Relaxed structures: P-4m2 InGaSb2(100) [zincblende (110)] on Cmce Ba5Sb4(201)

4 cells of InGaSb2(100) on 1 of Ba5Sb4(201), with [010] along [010]; the film is strained by +2.0% and −0.3% in the plane and −0.2% along its normal. The learned potential PET-MAD placed the film on the substrate, for up to three pairs of terminations. DFT then relaxed up to 6 Å on each side of the interface, with the rest of the substrate held and the rest of the film rigid, and the same atoms of each slab alone.

The interface (35 Ba, 20 Ga, 20 In and 68 Sb atoms), relaxed in r2SCAN+rVV10:
143
Lattice="9.0642 0 0 -4.5321 12.7378 0 0 0 56" pbc="T T F"
Ba 2.633 9.724 6.684
Sb 0.315 12.526 6.796
Sb 3.376 5.767 6.884
Ba 2.077 1.709 7.243
Ba 0.069 5.9 7.536
Ba -1.652 9.95 7.751
Ba 5.981 3.023 8.116
Sb 5.758 6.663 8.209
Sb 4.684 11.755 8.214
Sb -0.021 3.378 9.766
Sb 1.016 8.467 9.771
Ba 1.606 12.134 9.917
Ba 2.968 5.243 10.359
Ba 4.581 9.145 10.579
Ba 1.557 0.425 10.968
Sb 4.517 2.219 11.162
Ba -1.54 6.299 11.39
Sb -0.974 9.924 11.35
Ba 7.524 2.616 12.965
Sb 3.509 11.718 13.049
Sb 4.532 6.725 13.115
Ba 1.54 8.46 13.503
Ba 0 12.454 13.769
Ba 2.992 3.711 14.036
Sb 0 5.446 14.424
Sb 1.024 0.453 14.489
Ba -2.992 9.554 14.573
Ba 6.073 5.872 16.149
Sb 5.556 2.236 16.233
Sb 0 9.981 16.299
Ba 2.992 11.715 16.686
Ba 0 2.972 16.953
Ba 1.54 6.967 17.22
Sb 4.532 8.701 17.607
Sb 3.509 3.708 17.673
Ba 2.992 0.072 17.757
Ba -1.54 9.127 19.332
Sb -1.024 5.491 19.417
Sb 0 0.498 19.482
Ba 6.072 2.232 19.87
Ba 4.532 6.227 20.137
Ba 2.992 10.222 20.403
Sb 0 11.956 20.791
Ba 1.54 3.327 20.941
Sb 1.023 6.963 20.856
Sb 5.606 8.791 22.582
Ba -3.013 12.394 22.583
Sb 4.503 3.739 22.845
Ba -1.54 5.57 22.877
Ba 6.178 0.706 23.315
Ba -0.023 9.63 23.535
Sb -0.102 2.472 23.859
Ba 2.991 6.676 23.864
Sb 3.564 10.241 24.124
Sb -0.073 6.739 25.605
Ba 2.45 3.302 25.922
Ba 6.632 3.804 26.102
Sb -1.602 12.368 26.139
Ba -2.695 8.844 26.482
Ba 8.803 0.202 26.623
Sb 1.088 12.732 26.57
Sb 4.308 6.241 27.036
Ba 2.03 8.76 27.226
Sb -0.178 3.839 28.827
Sb 4.378 3.26 29.121
In 2.38 5.27 29.109
Sb 4.35 10.369 29.113
In -2.3 11.931 29.096
In 6.297 5.371 29.172
Sb -0.381 9.945 29.233
In 1.775 11.78 29.26
Ga -0.21 2.449 31.143
Sb 2.079 7.2 31.19
Sb 2.025 0.902 31.303
Sb -2.556 7.188 31.292
Ga 4.306 8.762 31.274
Sb 6.639 0.85 31.355
Ga -0.252 8.586 31.433
Ga 4.349 2.203 31.471
Sb -0.221 3.789 33.482
In 6.56 5.447 33.51
In 2.04 5.491 33.463
Sb 4.317 10.125 33.549
In -2.514 11.828 33.476
In 2.082 11.806 33.518
Sb 4.292 3.796 33.572
Sb -0.221 10.158 33.564
Sb 2.043 0.799 35.733
Sb 6.575 0.799 35.733
Ga -0.224 2.265 35.732
Ga 4.308 2.265 35.732
Sb -2.489 7.168 35.733
Sb 2.043 7.168 35.733
Ga -0.224 8.634 35.732
Ga 4.308 8.634 35.732
Sb -0.224 3.763 37.95
Sb 4.309 3.763 37.95
Sb -0.224 10.132 37.95
Sb 4.309 10.132 37.95
In 2.042 5.443 37.951
In 6.574 5.443 37.951
In -2.49 11.812 37.951
In 2.042 11.812 37.951
Sb 2.043 0.799 40.169
Sb 6.575 0.799 40.169
Ga -0.224 2.265 40.167
Ga 4.308 2.265 40.167
Sb -2.489 7.168 40.169
Sb 2.043 7.168 40.169
Ga -0.224 8.634 40.167
Ga 4.308 8.634 40.167
Sb -0.224 3.763 42.385
Sb 4.309 3.763 42.385
In 2.042 5.443 42.387
In 6.574 5.443 42.387
Sb -0.224 10.132 42.385
Sb 4.309 10.132 42.385
In -2.49 11.812 42.387
In 2.042 11.812 42.387
Sb 2.043 0.799 44.604
Sb 6.575 0.799 44.604
Ga -0.224 2.265 44.603
Ga 4.308 2.265 44.603
Sb -2.489 7.168 44.604
Sb 2.043 7.168 44.604
Ga -0.224 8.634 44.603
Ga 4.308 8.634 44.603
Sb -0.219 3.824 46.765
Sb 4.313 3.824 46.765
Sb -0.219 10.193 46.765
Sb 4.313 10.193 46.765
In 2.047 5.52 46.923
In 6.579 5.52 46.923
In -2.485 11.889 46.923
In 2.047 11.889 46.923
Ga -0.228 1.834 48.494
Ga 4.304 1.834 48.494
Ga -0.228 8.202 48.494
Ga 4.304 8.202 48.494
Sb 2.042 0.66 49.341
Sb 6.574 0.66 49.341
Sb -2.49 7.029 49.341
Sb 2.042 7.029 49.341

The strained slab of P-4m2 InGaSb2(100) [zincblende (110)] alone (20 Ga, 20 In and 40 Sb atoms), relaxed in r2SCAN+rVV10:
80
Lattice="9.0642 0 0 -4.5321 12.7378 0 0 0 33.6" pbc="T T F"
Sb -0.234 3.539 6.57
Sb 4.298 3.54 6.57
Sb -0.234 9.909 6.57
Sb 4.298 9.909 6.57
In 2.032 5.006 7.289
In 6.564 5.006 7.289
In -2.501 11.375 7.289
In 2.031 11.375 7.289
Ga -0.23 2.321 8.94
Ga 4.302 2.321 8.94
Ga -0.23 8.691 8.94
Ga 4.302 8.69 8.94
Sb 2.036 0.843 8.981
Sb 6.568 0.843 8.981
Sb -2.496 7.212 8.98
Sb 2.036 7.212 8.98
Sb -0.23 3.766 11.203
Sb 4.302 3.765 11.203
In 2.036 5.455 11.203
In 6.568 5.455 11.203
Sb -0.23 10.135 11.203
Sb 4.302 10.134 11.203
In -2.496 11.824 11.203
In 2.036 11.824 11.203
Sb 2.035 0.808 13.421
Sb 6.567 0.808 13.421
Ga -0.232 2.274 13.42
Ga 4.3 2.274 13.42
Sb -2.497 7.177 13.421
Sb 2.035 7.177 13.421
Ga -0.232 8.643 13.42
Ga 4.3 8.643 13.42
Sb -0.232 3.772 15.637
Sb 4.3 3.772 15.637
In 2.034 5.452 15.639
In 6.566 5.452 15.639
Sb -0.232 10.141 15.637
Sb 4.3 10.141 15.637
In -2.498 11.821 15.639
In 2.034 11.821 15.639
Sb 2.035 0.808 17.857
Sb 6.567 0.808 17.857
Ga -0.232 2.274 17.855
Ga 4.3 2.274 17.855
Sb -2.497 7.177 17.857
Sb 2.035 7.177 17.857
Ga -0.232 8.643 17.855
Ga 4.3 8.643 17.855
Sb -0.232 3.772 20.073
Sb 4.3 3.772 20.073
In 2.034 5.452 20.075
In 6.566 5.452 20.075
Sb -0.232 10.141 20.073
Sb 4.3 10.141 20.073
In -2.498 11.821 20.075
In 2.034 11.821 20.075
Sb 2.035 0.808 22.293
Sb 6.567 0.808 22.293
Ga -0.232 2.274 22.291
Ga 4.3 2.274 22.291
Sb -2.497 7.177 22.293
Sb 2.035 7.177 22.293
Ga -0.232 8.643 22.291
Ga 4.3 8.643 22.291
Sb -0.227 3.832 24.453
Sb 4.305 3.832 24.453
Sb -0.227 10.201 24.453
Sb 4.305 10.201 24.453
In 2.039 5.528 24.611
In 6.571 5.528 24.611
In -2.493 11.897 24.611
In 2.039 11.897 24.611
Ga -0.236 1.842 26.182
Ga 4.296 1.842 26.182
Ga -0.236 8.211 26.182
Ga 4.296 8.211 26.182
Sb 2.034 0.669 27.029
Sb 6.566 0.669 27.029
Sb -2.498 7.038 27.029
Sb 2.034 7.038 27.029

The interface (35 Ba, 20 Ga, 20 In and 68 Sb atoms), relaxed in r2SCAN+rVV10:
143
Lattice="9.0642 0 0 -4.5321 12.7378 0 0 0 56" pbc="T T F"
Ba 2.633 9.724 6.565
Sb 0.315 12.526 6.677
Sb 3.376 5.767 6.765
Ba 2.077 1.709 7.124
Ba 0.069 5.9 7.416
Ba -1.652 9.95 7.632
Ba 5.981 3.023 7.997
Sb 5.758 6.663 8.09
Sb 4.684 11.755 8.094
Sb -0.021 3.378 9.647
Sb 1.016 8.467 9.652
Ba 1.606 12.134 9.797
Ba 2.968 5.243 10.239
Ba 4.581 9.145 10.46
Ba 1.557 0.425 10.849
Sb 4.517 2.219 11.043
Sb -0.974 9.924 11.231
Ba -1.54 6.299 11.271
Ba 7.524 2.616 12.846
Sb 3.509 11.718 12.93
Sb 4.532 6.725 12.996
Ba 1.54 8.46 13.383
Ba 0 12.454 13.65
Ba 2.992 3.711 13.917
Sb 0 5.446 14.304
Sb 1.024 0.453 14.37
Ba -2.992 9.554 14.454
Ba 6.073 5.872 16.029
Sb 5.556 2.236 16.114
Sb 0 9.981 16.179
Ba 2.992 11.715 16.567
Ba 0 2.972 16.834
Ba 1.54 6.967 17.1
Sb 4.532 8.701 17.488
Ba 2.992 0.072 17.638
Sb 3.509 3.708 17.554
Ba -1.54 9.127 19.213
Sb -1.024 5.491 19.297
Sb 0 0.498 19.363
Ba 6.072 2.232 19.751
Ba 4.532 6.227 20.017
Ba 2.992 10.222 20.284
Sb 1.023 6.963 20.737
Sb 0 11.956 20.672
Ba 1.54 3.327 20.822
Ba -2.958 12.396 22.435
Sb 4.539 3.701 22.49
Sb 5.54 8.749 22.476
Ba -1.584 5.411 23.073
Ba 0.037 9.494 23.093
Ba 6.266 0.71 23.359
Ba 3.055 6.563 24.002
Sb 3.57 10.26 24.006
Sb 0.142 2.543 24.161
Sb 0.113 7.134 25.505
Sb -1.134 11.856 25.462
Ba 3.339 2.719 25.571
Ba -2.95 8.68 26.076
Ba 0.16 0.066 26.498
Sb 5.66 0.314 26.712
Sb 5.129 5.397 26.703
Ba -0.716 4.413 27.166
Ba 1.119 9.721 27.209
Sb 2.793 1.845 29.063
Ga 5.477 6.412 29.093
Sb -1.359 8.153 29.143
Sb 3.456 8.212 29.104
Ga 5.147 0.502 29.317
Sb 7.585 1.742 29.28
Ga 1.062 7.085 29.618
Ga 0.738 0.621 30.129
In 3.133 3.426 31.394
Sb 5.405 5.109 31.437
In 3.024 9.784 31.419
Sb 0.777 11.52 31.414
In 7.704 3.496 31.498
Sb 0.924 5.188 31.492
In -1.389 9.708 31.474
Sb -3.697 11.335 31.724
Ga 5.38 0.24 33.683
Sb 3.132 1.747 33.675
Sb 7.656 1.734 33.701
Ga 5.358 6.597 33.687
Sb -1.429 8.06 33.737
Sb 3.098 8.106 33.695
Ga 0.866 0.292 33.789
Ga 0.851 6.647 33.754
In 3.114 3.436 35.937
In 7.646 3.436 35.937
Sb 0.849 5.116 35.935
Sb 5.381 5.116 35.935
In -1.418 9.805 35.937
In 3.114 9.805 35.937
Sb -3.683 11.485 35.935
Sb 0.849 11.485 35.935
Ga 0.848 0.245 38.153
Ga 5.38 0.245 38.153
Sb 3.116 1.711 38.155
Sb 7.648 1.711 38.155
Ga 0.848 6.614 38.153
Ga 5.38 6.614 38.153
Sb -1.416 8.08 38.155
Sb 3.116 8.08 38.155
In 3.114 3.436 40.373
In 7.646 3.436 40.373
Sb 0.849 5.116 40.371
Sb 5.381 5.116 40.371
In -1.418 9.805 40.373
In 3.114 9.805 40.373
Sb -3.683 11.485 40.371
Sb 0.849 11.485 40.371
Ga 0.848 0.245 42.589
Ga 5.38 0.245 42.589
Sb 3.116 1.711 42.59
Sb 7.648 1.711 42.59
Ga 0.848 6.614 42.589
Ga 5.38 6.614 42.589
Sb -1.416 8.08 42.59
Sb 3.116 8.08 42.59
In 3.114 3.436 44.808
In 7.646 3.436 44.808
Sb 0.849 5.116 44.807
Sb 5.381 5.116 44.807
In -1.418 9.805 44.808
In 3.114 9.805 44.808
Sb -3.683 11.485 44.807
Sb 0.849 11.485 44.807
Sb 3.12 1.666 47.022
Sb 7.652 1.666 47.022
Sb -1.413 8.035 47.022
Sb 3.12 8.035 47.022
Ga 0.853 0.198 47.073
Ga 5.386 0.198 47.073
Ga 0.853 6.567 47.073
Ga 5.386 6.567 47.073
In 3.106 3.883 48.706
In 7.638 3.883 48.706
In -1.426 10.252 48.706
In 3.106 10.252 48.706
Sb 0.842 5.33 49.444
Sb 5.374 5.33 49.444
Sb -3.69 11.699 49.444
Sb 0.842 11.699 49.444

The strained slab of P-4m2 InGaSb2(100) [zincblende (110)] alone (20 Ga, 20 In and 40 Sb atoms), relaxed in r2SCAN+rVV10:
80
Lattice="9.0642 0 0 -4.5321 12.7378 0 0 0 33.6" pbc="T T F"
Sb 3.112 1.886 6.56
Sb 7.644 1.887 6.561
Sb -1.419 8.256 6.56
Sb 3.112 8.256 6.56
Ga 0.842 0.716 7.417
Ga 5.374 0.717 7.415
Ga 0.843 7.083 7.414
Ga 5.375 7.086 7.415
In 3.117 3.412 8.965
In 7.65 3.413 8.967
In -1.415 9.781 8.966
In 3.118 9.781 8.966
Sb 0.851 5.107 9.159
Sb 5.382 5.107 9.157
Sb -3.682 11.476 9.16
Sb 0.85 11.475 9.159
Ga 0.846 0.277 11.344
Ga 5.378 0.277 11.343
Sb 3.114 1.755 11.28
Sb 7.645 1.755 11.281
Ga 0.847 6.646 11.343
Ga 5.379 6.646 11.343
Sb -1.417 8.124 11.28
Sb 3.114 8.123 11.281
In 3.109 3.446 13.534
In 7.641 3.446 13.534
Sb 0.843 5.126 13.532
Sb 5.375 5.126 13.532
In -1.423 9.815 13.534
In 3.109 9.815 13.534
Sb -3.689 11.495 13.532
Sb 0.843 11.495 13.532
Ga 0.843 0.255 15.75
Ga 5.375 0.255 15.75
Ga 0.843 6.623 15.75
Ga 5.375 6.623 15.75
Sb 3.11 1.72 15.752
Sb 7.642 1.72 15.752
Sb -1.422 8.089 15.752
Sb 3.11 8.089 15.752
In 3.109 3.446 17.97
In 7.641 3.446 17.97
Sb 0.843 5.126 17.968
Sb 5.375 5.126 17.968
In -1.423 9.815 17.97
In 3.109 9.815 17.97
Sb -3.689 11.495 17.968
Sb 0.843 11.495 17.968
Ga 0.843 0.255 20.186
Ga 5.375 0.255 20.186
Sb 3.11 1.72 20.187
Sb 7.642 1.72 20.187
Ga 0.843 6.623 20.186
Ga 5.375 6.623 20.186
Sb -1.422 8.089 20.187
Sb 3.11 8.089 20.187
In 3.109 3.446 22.405
In 7.641 3.446 22.405
Sb 0.843 5.126 22.403
Sb 5.375 5.126 22.403
In -1.423 9.815 22.405
In 3.109 9.815 22.405
Sb -3.689 11.495 22.403
Sb 0.843 11.495 22.403
Sb 3.114 1.675 24.619
Sb 7.646 1.675 24.619
Sb -1.418 8.044 24.619
Sb 3.114 8.044 24.619
Ga 0.848 0.208 24.67
Ga 5.38 0.208 24.67
Ga 0.848 6.577 24.67
Ga 5.38 6.577 24.67
In 3.1 3.893 26.303
In 7.632 3.893 26.303
In -1.432 10.261 26.303
In 3.1 10.261 26.303
Sb 0.837 5.34 27.04
Sb 5.369 5.34 27.04
Sb -3.696 11.708 27.04
Sb 0.837 11.708 27.04
